Relaxed structures from a DFT study of these cases:
- an O vacancy near the interface of amorphous HfO2 on amorphous InGaZn4O7
- an O vacancy with added H near the interface of amorphous HfO2 on amorphous InGaZn4O7

They can include metastable forms and reference structures, such as a clean host or a free molecule. Learned potentials proposed many of the starting structures, and made any amorphous part.

A periodic cell (Ga11HHf40In11O156Zn44, charge +3), relaxed in r2SCAN:
263
Lattice="11 0 0 0 11 0 0 0 26.5684" pbc="T T T"
O 4.446 8.597 0.095
O 9.674 9.877 0.373
O 0.005 7.249 0.506
O 2.98 6.442 0.601
In 1.448 2.555 0.825
O 6.846 8.934 0.912
Zn 7.401 7.063 1.054
O 1.939 9.969 1.161
O 6.207 5.539 1.269
Zn 0.205 10.837 1.272
Zn 5.83 1.837 1.387
Zn 2.949 8.33 1.441
O 1.274 4.511 1.452
O 5.311 10.956 1.546
In 7.819 10.575 1.689
Zn 4.451 5.941 1.96
Zn 3.419 0.08 2.07
O 10.851 1.587 2.065
Zn 10.231 7.613 2.207
O 7.764 1.5 2.367
O 2.619 1.83 2.417
O 5.332 3.308 2.482
Zn 5.588 9.023 2.53
O 8.909 4.137 2.676
Zn 6.923 4.351 2.674
O 8.451 7.217 2.735
Ga 9.287 2.378 2.84
O 4.239 7.75 2.84
Zn 1.491 5.149 3.225
O 3.455 5.394 3.587
O 0.128 6.479 3.647
O 7.028 9.906 3.612
Zn 1.001 1.844 3.732
In 3.739 3.195 3.732
O 10.31 9.193 3.744
O 3.964 10.566 3.927
In 9.004 5.691 4.158
Zn 5.754 0.222 4.359
O 1.733 3.514 4.427
O 9.973 1.872 4.542
O 2.198 8.355 4.481
O 7.056 4.872 4.594
Ga 3.597 6.999 4.622
Zn 8.256 8.754 4.556
Ga 0.414 7.981 4.714
Zn 10.189 10.925 4.708
O 5.045 2.05 4.981
O 1.267 0.28 5.067
Ga 2.748 10.018 5.132
Zn 6.391 3.341 5.476
O 8.29 7.187 5.647
O 5.069 7.379 5.657
Zn 1.06 4.694 5.918
O 10.062 4.957 5.859
O 8.901 10.322 6.031
Zn 9.583 3.065 6.141
Zn 6.517 6.128 6.098
O 2.413 6.109 6.202
O 6.017 10.838 6.342
O 0.099 7.952 6.51
Ga 1.186 1.355 6.625
Zn 4.695 1.313 6.742
O 7.784 2.395 6.697
Zn 5.378 8.971 6.709
O 5.346 4.48 6.847
O 3.305 9.462 6.832
Ga 7.713 0.474 6.883
O 0.493 3.013 6.918
O 2.865 1.102 7.332
In 9.481 6.577 7.318
Zn 10.259 9.576 7.364
Zn 3.718 5.298 7.462
Zn 2.012 7.683 7.512
O 0.033 0.365 7.669
O 7.63 5.52 7.92
O 6.371 8.328 8.297
In 6.578 3.652 8.402
Ga 2.694 10.46 8.422
O 5.234 2.01 8.482
O 7.732 0.257 8.697
Zn 0.663 3.885 8.724
O 10.694 5.561 8.716
O 9.419 8.387 8.707
O 2.627 4.155 8.844
O 3.484 6.909 8.807
O 1.423 9.134 8.752
Zn 3.329 2.367 9.19
Ga 0.258 0.935 9.425
Zn 4.662 8.348 9.395
O 4.23 10.247 9.53
Zn 5.798 0.52 9.555
In 6.765 6.448 9.574
O 2.072 0.782 9.772
In 7.728 9.338 9.758
O 10.75 2.608 9.864
O 5.354 4.899 9.98
In 10.944 8.937 10.274
Zn 8.297 1.375 10.387
O 7.387 3.133 10.377
In 3.297 5.505 10.412
O 10.127 10.879 10.361
Ga 10.307 5.903 10.458
O 6.09 8.002 10.805
O 8.45 6.118 10.855
O 4.055 2.135 11.033
O 0.582 7.114 11.014
O 6.945 10.995 11.057
Zn 5.591 3.365 11.333
In 3.391 0.027 11.469
O 8.95 8.859 11.467
Zn 8.434 4.273 11.632
O 10.441 4.567 11.746
Zn 10.822 2.64 11.829
O 1.644 9.829 11.865
O 3.743 6.902 12.049
O 2.293 4.608 12.065
Zn 2.111 7.976 12.071
Zn 9.367 10.639 12.199
O 9.11 1.633 12.253
Zn 2.766 2.687 12.453
Zn 8.281 7.383 12.516
Ga 5.194 7.984 12.493
O 4.729 9.761 12.515
Zn 6.38 10.801 12.906
O 1.019 1.822 13.136
O 5.167 4.045 13.116
Zn 0.597 5.526 13.053
O 3.755 0.977 13.439
O 6.51 7.061 13.421
Zn 3.543 5.199 13.525
Zn 1.052 10.835 13.529
O 8.198 4.14 13.566
O 6.562 1.633 13.735
O 1.388 7.259 13.703
Ga 8.284 2.301 13.814
O 9.553 6.702 13.841
O 10.218 10.04 13.829
Zn 6.48 5.094 14.021
Zn 10.716 8.185 14.276
O 7.165 9.628 14.267
O 3.008 3.257 14.429
Zn 4.067 10.363 14.621
Hf 4.859 2.279 14.657
O 0.007 4.369 14.664
O 4.486 8.387 14.751
O 2.087 10.006 14.99
O 9.304 1.54 15.136
Hf 1.177 2.811 15.066
Hf 9.303 5.32 15.324
O 3.156 5.926 15.304
Hf 8.748 10.386 15.342
Hf 2.543 7.858 15.352
Hf 6.5 7.906 15.499
O 7.294 5.965 15.618
O 5.246 3.871 15.931
O 4.792 0.766 16.035
O 0.62 7.934 16.093
O 8.465 8.399 16.088
O 8.259 3.814 16.229
O 0.84 1.303 16.275
O 7.564 0.478 16.573
O 10.281 10.053 16.57
O 1.98 3.541 16.837
Hf 3.544 4.814 16.958
O 5.322 6.549 16.979
O 5.878 9.099 17.043
Hf 1.31 10.385 16.988
O 9.816 6.062 17.134
Hf 8.801 2.095 17.176
O 2.859 8.795 17.192
Hf 6.662 4.724 17.359
Hf 10.082 8.081 17.389
Hf 5.854 0.071 17.678
O 10.299 3.529 18.048
Hf 4.445 7.938 18.176
O 10.128 1.032 18.337
O 7.28 2.833 18.289
O 2.995 6.215 18.312
O 2.059 0.59 18.397
Hf 0.995 2.286 18.354
O 4.922 4.258 18.428
O 0.326 9.38 18.62
O 7.703 5.844 18.768
O 8.764 8.652 18.899
O 7.457 0.212 19.043
O 4.655 9.885 18.981
O 5.119 1.473 19.215
Hf 9.608 5.109 19.153
O 2.29 3.724 19.317
O 0.344 6.822 19.367
Hf 9.358 10.598 19.537
O 5.624 7.4 19.804
Hf 4.201 3.21 19.994
Hf 1.891 5.627 20.032
Hf 7.663 7.622 20.215
Hf 7.186 1.951 20.27
O 8.629 3.625 20.349
Hf 1.113 8.724 20.33
O 0.57 2.019 20.448
O 2.8 7.529 20.582
Hf 4.341 10.935 20.604
O 10.926 4.647 20.743
O 8.948 1.071 20.872
O 9.044 6.426 20.922
O 2.411 10.195 21.027
O 10.924 10.344 21.01
O 5.897 3.394 21.073
O 3.366 1.674 21.165
O 3.576 4.942 21.23
O 8.371 9.502 21.287
O 6.141 0.496 21.445
Hf 9.97 2.712 21.509
Hf 4.703 7.337 21.649
Hf 1.577 0.902 21.788
O 4.777 9.383 21.891
O 6.76 7.928 22.118
O 0.166 8.057 22.069
O 1.403 5.835 22.35
Hf 10.236 5.794 22.409
O 5.775 5.865 22.645
O 7.848 2.504 22.672
Hf 9.864 9.939 22.729
Hf 6.638 9.982 22.666
O 10.812 1.089 22.944
O 1.78 2.951 22.93
Hf 6.525 4.035 22.919
Hf 2.899 4.514 23.106
O 10.337 3.863 23.191
O 3.57 7.309 23.348
O 8.333 5.456 23.402
Hf 1.526 7.557 23.527
O 4.623 3.44 23.604
O 8.301 10.864 23.6
O 8.904 8.272 23.72
O 2.357 0.506 23.796
Hf 7.144 7.036 24.027
O 5.723 0.54 24.239
O 0.172 9.467 24.368
Hf 0.444 2.37 24.511
O 10.973 6.616 24.497
O 6.14 8.861 24.485
Hf 7.705 1.52 24.617
Hf 4.065 1.815 24.798
O 2.45 5.647 24.801
O 7.192 3.585 24.941
Zn 9.142 4.14 24.878
O 9.502 2.058 25.144
O 5.668 6.107 25.225
O 2.245 8.386 25.241
Hf 3.973 7.119 25.439
Hf 1.944 10.391 25.424
O 2.36 2.781 25.499
Hf 9.888 8.085 25.489
O 0.009 4.078 25.737
O 3.764 0.095 25.945
O 8.285 6.984 25.859
Hf 5.645 10.147 26.036
O 0.727 0.868 26.115
Zn 5.938 4.386 26.239
O 7.342 0.369 26.308
O 5.114 2.586 26.285
H 9.402 10.587 26.322
Hf 1.1 5.661 26.381

A periodic cell (Ga11HHf40In11O156Zn44, charge +3), relaxed in r2SCAN:
263
Lattice="11 0 0 0 11 0 0 0 26.5684" pbc="T T T"
O 4.569 8.609 0.11
Zn 10.269 0.807 0.281
In 2.507 2.723 0.563
O 3.068 6.421 0.644
O 10.9 7.132 0.581
Zn 7.376 7.003 0.875
O 6.958 9.005 0.983
O 6.229 5.476 1.198
O 1.475 4.38 1.296
O 2.174 9.812 1.262
O 5.324 0.156 1.489
Zn 5.589 2.064 1.47
Zn 3.331 8.223 1.6
H 1.312 9.767 1.698
In 7.515 10.815 1.856
Zn 4.398 5.642 2.015
Zn 3.514 0.026 2.175
O 10.276 1.245 2.152
Zn 10.026 7.648 2.223
O 2.607 1.762 2.414
O 4.979 3.599 2.465
O 7.345 1.737 2.628
O 8.838 4.158 2.708
Zn 6.838 4.361 2.68
O 8.194 7.192 2.733
Zn 6.261 8.311 2.808
Ga 9.046 2.384 2.993
O 4.54 7.526 2.955
Zn 1.317 5.064 3.087
Zn 0.808 1.782 3.344
O 10.995 6.414 3.596
O 3.226 5.368 3.657
O 7.054 9.877 3.731
O 10.23 9.08 3.8
In 3.543 3.174 3.883
O 3.931 10.51 3.99
In 8.895 5.698 4.185
O 1.475 3.413 4.302
Zn 5.691 0.141 4.401
O 2.185 8.289 4.387
O 9.827 1.869 4.624
O 6.945 4.864 4.598
Zn 10.174 10.925 4.592
Ga 3.572 6.926 4.656
Ga 0.4 7.88 4.685
Zn 8.329 8.865 4.824
O 1.2 0.257 4.964
O 4.965 2.045 4.965
Ga 2.652 9.972 5.123
Zn 6.325 3.319 5.492
O 8.22 7.174 5.688
Zn 0.976 4.671 5.845
O 4.991 7.318 5.763
O 9.98 4.96 5.875
O 8.927 10.358 6.058
Zn 9.536 3.066 6.182
O 2.334 6.059 6.229
Zn 6.46 6.094 6.169
O 5.991 10.825 6.371
Ga 1.129 1.357 6.507
O 0.082 7.914 6.484
Zn 4.648 1.296 6.741
O 7.712 2.402 6.733
Zn 5.309 8.955 6.739
O 3.226 9.407 6.813
Ga 7.695 0.481 6.894
O 0.478 3.019 6.901
O 5.279 4.438 6.871
O 2.802 1.057 7.242
In 9.447 6.566 7.34
Zn 10.32 9.565 7.374
Zn 3.658 5.277 7.483
Zn 1.966 7.646 7.528
O 0.022 0.382 7.627
O 7.577 5.5 7.934
O 6.341 8.318 8.307
In 6.528 3.625 8.422
Ga 2.642 10.456 8.384
O 5.175 1.98 8.488
O 7.708 0.25 8.703
Zn 0.646 3.877 8.704
O 10.672 5.553 8.721
O 9.402 8.383 8.691
O 1.347 9.141 8.716
O 3.439 6.898 8.832
O 2.602 4.14 8.872
Zn 3.296 2.355 9.206
Ga 0.239 0.939 9.383
Zn 4.632 8.329 9.414
Zn 5.764 0.489 9.548
O 4.182 10.226 9.501
In 6.737 6.428 9.6
O 2.057 0.781 9.739
In 7.709 9.323 9.749
O 10.73 2.604 9.851
O 5.328 4.877 10.002
In 10.921 8.93 10.281
O 10.123 10.879 10.344
Zn 8.271 1.353 10.39
O 7.359 3.112 10.386
In 3.277 5.489 10.437
Ga 10.3 5.888 10.465
O 6.066 7.988 10.816
O 8.44 6.105 10.858
O 4.035 2.114 11.044
O 0.57 7.107 11.014
O 6.912 10.976 11.051
Zn 5.572 3.341 11.355
In 3.378 0.011 11.459
O 8.938 8.857 11.458
Zn 8.427 4.252 11.622
O 10.434 4.547 11.744
Zn 10.815 2.617 11.815
O 1.634 9.814 11.856
O 2.283 4.59 12.089
O 3.732 6.884 12.066
Zn 2.101 7.962 12.075
O 9.097 1.615 12.246
Zn 9.377 10.632 12.194
Zn 2.752 2.663 12.463
Zn 8.281 7.377 12.513
Ga 5.178 7.969 12.517
O 4.714 9.749 12.511
Zn 6.37 10.784 12.906
O 1.005 1.802 13.135
O 5.159 4.028 13.137
Zn 0.595 5.497 13.054
O 3.748 0.959 13.447
O 6.517 7.047 13.417
Zn 1.055 10.818 13.533
O 8.194 4.12 13.557
Zn 3.526 5.168 13.564
O 6.552 1.617 13.738
O 1.396 7.226 13.706
Ga 8.275 2.281 13.81
O 9.557 6.686 13.83
O 10.221 10.016 13.823
Zn 6.482 5.086 14.006
Zn 10.726 8.162 14.274
O 7.164 9.613 14.266
O 3.001 3.234 14.427
Zn 4.067 10.341 14.615
Hf 4.851 2.262 14.67
O 0.003 4.344 14.661
O 4.495 8.355 14.731
O 2.095 9.978 14.985
O 9.304 1.516 15.123
Hf 1.175 2.79 15.071
Hf 9.299 5.299 15.308
Hf 8.752 10.359 15.341
O 3.156 5.892 15.353
Hf 2.556 7.823 15.354
Hf 6.509 7.884 15.5
O 7.289 5.939 15.612
O 4.795 0.739 16.038
O 5.229 3.838 15.967
O 0.632 7.918 16.087
O 8.472 8.371 16.078
O 8.259 3.792 16.217
O 0.842 1.272 16.268
O 7.578 0.452 16.582
O 10.284 10.025 16.57
O 1.986 3.512 16.84
Hf 3.543 4.788 17.026
O 5.341 6.526 16.996
O 5.886 9.081 17.039
Hf 1.316 10.348 16.979
O 9.821 6.033 17.112
Hf 8.819 2.079 17.157
O 2.876 8.758 17.186
Hf 6.669 4.699 17.359
Hf 10.097 8.045 17.384
Hf 5.859 0.052 17.678
O 10.317 3.505 18.035
Hf 4.462 7.913 18.187
O 10.13 1.005 18.322
Hf 1.009 2.252 18.349
O 7.291 2.797 18.274
O 2.067 0.554 18.386
O 3.034 6.206 18.375
O 4.95 4.239 18.471
O 0.346 9.329 18.608
O 7.734 5.824 18.763
O 8.782 8.623 18.894
O 4.663 9.867 18.979
O 7.462 0.176 19.055
Hf 9.657 5.098 19.144
O 5.134 1.455 19.234
O 2.326 3.703 19.313
O 0.357 6.739 19.32
Hf 9.37 10.578 19.522
O 5.636 7.378 19.825
Hf 4.22 3.203 20.046
Hf 1.907 5.579 20.103
Hf 7.219 1.931 20.242
Hf 7.681 7.573 20.195
O 8.668 3.59 20.329
Hf 1.135 8.693 20.327
O 0.568 1.974 20.412
Hf 4.365 10.915 20.609
O 2.807 7.492 20.653
O 10.96 4.634 20.767
O 8.969 1.054 20.884
O 9.048 6.377 20.924
O 2.435 10.168 21.041
O 10.954 10.328 20.979
O 5.966 3.386 21.076
O 3.396 1.644 21.213
O 3.598 4.876 21.291
O 8.389 9.489 21.266
O 6.16 0.52 21.482
Hf 10.005 2.72 21.52
Hf 4.725 7.307 21.68
Hf 1.567 0.888 21.785
O 4.859 9.368 21.855
O 0.162 7.916 21.961
O 6.816 7.886 22.124
O 1.467 5.812 22.387
Hf 10.292 5.85 22.408
Hf 6.723 9.945 22.609
O 1.653 2.959 22.721
O 5.772 5.852 22.696
Hf 9.893 9.993 22.692
O 7.947 2.555 22.762
Hf 6.528 4.022 22.917
O 10.809 1.114 22.966
O 10.303 3.886 23.218
Hf 2.859 4.418 23.203
O 8.361 5.518 23.449
O 3.654 7.511 23.412
Hf 1.607 7.63 23.5
O 8.316 10.917 23.549
O 4.676 3.355 23.556
O 8.985 8.396 23.743
O 2.358 0.581 23.821
O 0.516 9.482 23.937
Hf 7.198 7.103 24.063
O 5.788 0.669 24.359
Hf 0.483 2.532 24.475
O 0.038 6.707 24.469
O 6.242 8.973 24.48
Hf 7.791 1.518 24.632
Hf 4.007 1.634 24.591
O 2.479 5.755 24.786
Zn 9.107 4.305 24.9
O 2.447 3.136 25.031
O 7.187 3.543 25.029
O 5.717 6.187 25.245
O 9.618 1.914 25.338
O 2.183 8.37 25.375
Hf 3.981 7.165 25.471
Hf 10.042 8.192 25.489
Hf 1.714 10.367 25.508
O 10.94 4.218 25.657
O 8.374 7.106 25.835
O 3.711 0.039 25.89
Hf 5.676 10.195 26.088
O 1.12 1.29 26.194
Zn 5.838 4.386 26.17
O 7.434 0.424 26.381
O 4.622 2.706 26.393
Hf 1.101 5.697 26.367
O 10.694 9.929 26.355

A periodic cell (Ga11HHf40In11O156Zn44, charge +3), relaxed in r2SCAN:
263
Lattice="11 0 0 0 11 0 0 0 26.5684" pbc="T T T"
O 4.394 8.598 0.192
O 10.884 7.038 0.435
O 2.936 6.459 0.652
In 1.421 2.571 0.805
Zn 7.291 7.014 0.905
O 6.852 8.902 1.054
O 6.149 5.532 1.318
Zn 0.393 10.898 1.272
Zn 5.895 1.977 1.399
O 5.375 0.021 1.533
O 1.288 4.502 1.489
Zn 2.833 8.373 1.466
O 1.14 9.269 1.705
In 7.64 10.681 1.754
Zn 4.391 6.003 1.985
O 10.826 1.604 2.057
Zn 10.712 7.908 2.163
Zn 3.69 0.375 2.283
O 7.735 1.612 2.379
O 2.574 1.851 2.463
O 8.696 7.221 2.467
O 5.34 3.316 2.628
Zn 5.551 8.996 2.629
O 8.912 4.21 2.693
Zn 6.911 4.41 2.733
Ga 9.296 2.447 2.834
O 4.152 7.798 2.894
H 8.263 7.986 2.87
Zn 1.482 5.209 3.226
O 3.442 5.447 3.646
O 0.156 6.586 3.66
O 7.016 9.912 3.708
Zn 0.961 1.915 3.751
In 3.718 3.283 3.828
O 10.174 9.246 3.973
O 4.029 10.56 4.003
In 9.076 5.774 4.146
Zn 5.788 0.265 4.501
O 9.965 1.948 4.547
O 1.71 3.572 4.453
O 7.109 4.957 4.626
O 2.169 8.421 4.611
Ga 3.565 7.055 4.694
Zn 10.221 0.021 4.799
Ga 0.378 8.052 4.808
Zn 8.243 9.054 4.99
O 1.303 0.375 5.105
O 5.037 2.093 5.054
Ga 2.744 10.082 5.19
Zn 6.386 3.422 5.495
O 8.301 7.262 5.602
O 5.073 7.462 5.679
O 10.071 5.045 5.867
Zn 1.065 4.776 5.953
Zn 6.51 6.199 6.119
Zn 9.587 3.154 6.164
O 2.426 6.165 6.246
O 8.928 10.477 6.183
O 6.053 10.897 6.433
O 0.086 7.974 6.599
Ga 1.211 1.453 6.666
O 7.788 2.504 6.737
Zn 4.705 1.368 6.82
Zn 5.336 9.026 6.804
O 0.492 3.102 6.929
O 5.335 4.543 6.855
O 3.329 9.575 6.89
Ga 7.71 0.611 7.013
O 2.87 1.199 7.405
In 9.452 6.65 7.357
Zn 3.721 5.354 7.523
Zn 10.361 9.634 7.508
Zn 1.985 7.716 7.593
O 0.044 0.463 7.684
O 7.595 5.624 7.925
In 6.567 3.74 8.439
O 6.357 8.402 8.357
O 5.251 2.082 8.526
Ga 2.676 10.536 8.479
O 10.683 5.619 8.718
O 1.359 9.231 8.742
O 7.722 0.359 8.797
Zn 0.653 3.949 8.755
O 3.467 6.985 8.842
O 9.397 8.443 8.75
O 2.617 4.217 8.881
Zn 3.321 2.429 9.234
Ga 0.232 1.002 9.456
Zn 4.648 8.414 9.493
In 6.754 6.532 9.622
O 4.187 10.303 9.603
Zn 5.717 0.642 9.717
O 2.04 0.846 9.828
O 10.679 2.672 9.832
In 7.721 9.419 9.815
O 5.342 4.968 9.994
Zn 8.263 1.439 10.444
O 7.368 3.206 10.406
In 10.965 9.005 10.373
O 10.11 10.928 10.374
In 3.279 5.576 10.459
Ga 10.307 5.973 10.462
O 8.453 6.177 10.859
O 6.07 8.066 10.871
O 4.108 2.128 11.031
O 0.615 7.147 10.997
O 6.912 0.037 11.118
Zn 5.578 3.428 11.361
In 3.309 0.026 11.54
O 8.962 8.913 11.502
Zn 8.437 4.333 11.64
O 10.434 4.613 11.721
Zn 10.786 2.688 11.797
O 1.57 9.823 11.893
O 2.305 4.619 12.076
O 3.725 6.941 12.068
Zn 2.088 7.995 12.158
Zn 9.409 10.693 12.24
O 9.09 1.659 12.277
Zn 2.762 2.696 12.407
Zn 8.303 7.433 12.543
Ga 5.169 7.992 12.594
O 4.696 9.782 12.584
O 1.026 1.858 12.985
Zn 6.366 10.811 12.955
Zn 0.585 5.463 13.074
O 5.139 4.044 13.159
O 3.695 0.985 13.448
O 6.555 7.038 13.396
O 8.189 4.137 13.556
Zn 3.489 5.139 13.627
O 1.387 7.144 13.736
Zn 1.027 10.922 13.702
O 6.538 1.643 13.778
Ga 8.264 2.305 13.85
O 9.551 6.685 13.858
O 10.212 10.008 13.855
Zn 6.484 5.106 13.963
Zn 10.74 8.153 14.283
O 7.154 9.587 14.26
O 2.965 3.245 14.405
O 10.944 4.29 14.631
Zn 4.071 10.291 14.591
Hf 4.807 2.253 14.678
O 4.517 8.216 14.682
O 2.174 9.768 14.865
Hf 1.158 2.732 15.008
O 9.3 1.524 15.152
Hf 9.281 5.274 15.312
Hf 8.731 10.339 15.342
O 3.09 5.785 15.445
Hf 2.568 7.74 15.37
Hf 6.512 7.841 15.493
O 0.964 0.904 15.64
O 7.264 5.898 15.601
O 4.761 0.686 15.998
O 5.114 3.782 16.031
O 0.631 7.953 16.106
O 8.464 8.343 16.076
O 8.207 3.766 16.215
O 7.533 0.456 16.539
O 10.229 10.011 16.598
O 1.871 3.335 16.841
Hf 1.294 10.274 16.847
O 5.351 6.518 16.988
O 5.872 9.077 16.984
Hf 3.413 4.674 17.125
O 9.808 6.011 17.116
Hf 8.753 2.062 17.176
O 2.884 8.739 17.162
Hf 6.601 4.687 17.344
Hf 10.077 8.023 17.398
Hf 5.835 0.041 17.642
O 10.262 3.488 18.044
O 1.947 0.654 18.107
Hf 4.47 7.903 18.139
O 10.14 1.009 18.29
O 7.245 2.808 18.294
O 3 6.216 18.404
Hf 0.919 2.271 18.505
O 4.897 4.226 18.503
O 0.32 9.342 18.591
O 7.677 5.8 18.74
O 8.754 8.602 18.896
O 4.704 9.842 18.944
O 7.459 0.189 19.003
O 5.101 1.439 19.212
Hf 9.569 5.066 19.156
O 2.308 3.738 19.286
O 0.309 6.769 19.329
Hf 9.346 10.556 19.515
O 5.596 7.354 19.796
Hf 4.195 3.165 20.07
Hf 1.835 5.599 20.118
Hf 7.19 1.908 20.249
Hf 7.645 7.575 20.207
Hf 1.032 8.697 20.318
O 8.623 3.568 20.367
O 0.596 1.928 20.511
O 2.384 10.222 20.627
Hf 4.347 10.89 20.561
O 10.915 4.602 20.733
O 8.952 1.042 20.829
O 2.666 7.504 20.815
O 8.965 6.326 20.914
O 10.845 10.261 21.003
O 5.904 3.308 21.121
O 3.328 1.597 21.173
O 3.631 4.967 21.218
O 8.336 9.439 21.282
O 6.156 0.448 21.445
Hf 9.968 2.658 21.55
Hf 4.687 7.231 21.627
Hf 1.566 0.677 21.814
O 4.73 9.333 21.856
O 10.989 7.855 21.989
O 6.7 7.854 22.104
O 1.424 5.775 22.316
Hf 10.22 5.803 22.412
Hf 6.64 9.909 22.614
O 7.911 2.43 22.72
O 5.762 5.758 22.678
Hf 9.918 9.772 22.802
O 1.756 3.102 22.906
O 10.824 1.054 22.958
Hf 6.551 3.923 22.971
O 1.377 9.667 23.045
Hf 2.972 4.537 23.135
O 10.334 3.836 23.212
Hf 1.648 7.611 23.305
O 8.283 5.344 23.44
O 3.658 7.255 23.384
O 4.629 3.349 23.639
O 8.907 8.047 23.595
O 8.288 10.74 23.565
O 2.369 0.855 23.801
Hf 7.075 6.947 23.988
O 5.71 0.546 24.345
Hf 0.522 2.422 24.441
O 0.066 6.577 24.368
O 6.109 8.82 24.505
Hf 7.815 1.392 24.629
O 2.536 5.59 24.847
Hf 4.029 1.776 24.866
Zn 9.123 4.041 24.887
O 10.629 9.629 24.919
O 7.159 3.449 25.006
Hf 1.741 10.333 24.995
O 9.571 2.017 25.146
O 2.138 8.336 25.201
O 5.603 6.084 25.276
Hf 9.892 7.832 25.38
O 2.354 2.851 25.536
Hf 3.916 7.128 25.48
O 0.003 4.04 25.763
O 8.172 6.927 25.803
O 3.613 10.93 25.857
Hf 5.576 10.126 26.004
O 0.857 0.781 26.184
Zn 5.87 4.362 26.218
O 7.37 0.252 26.319
O 4.992 2.613 26.417
Hf 1.127 5.601 26.355
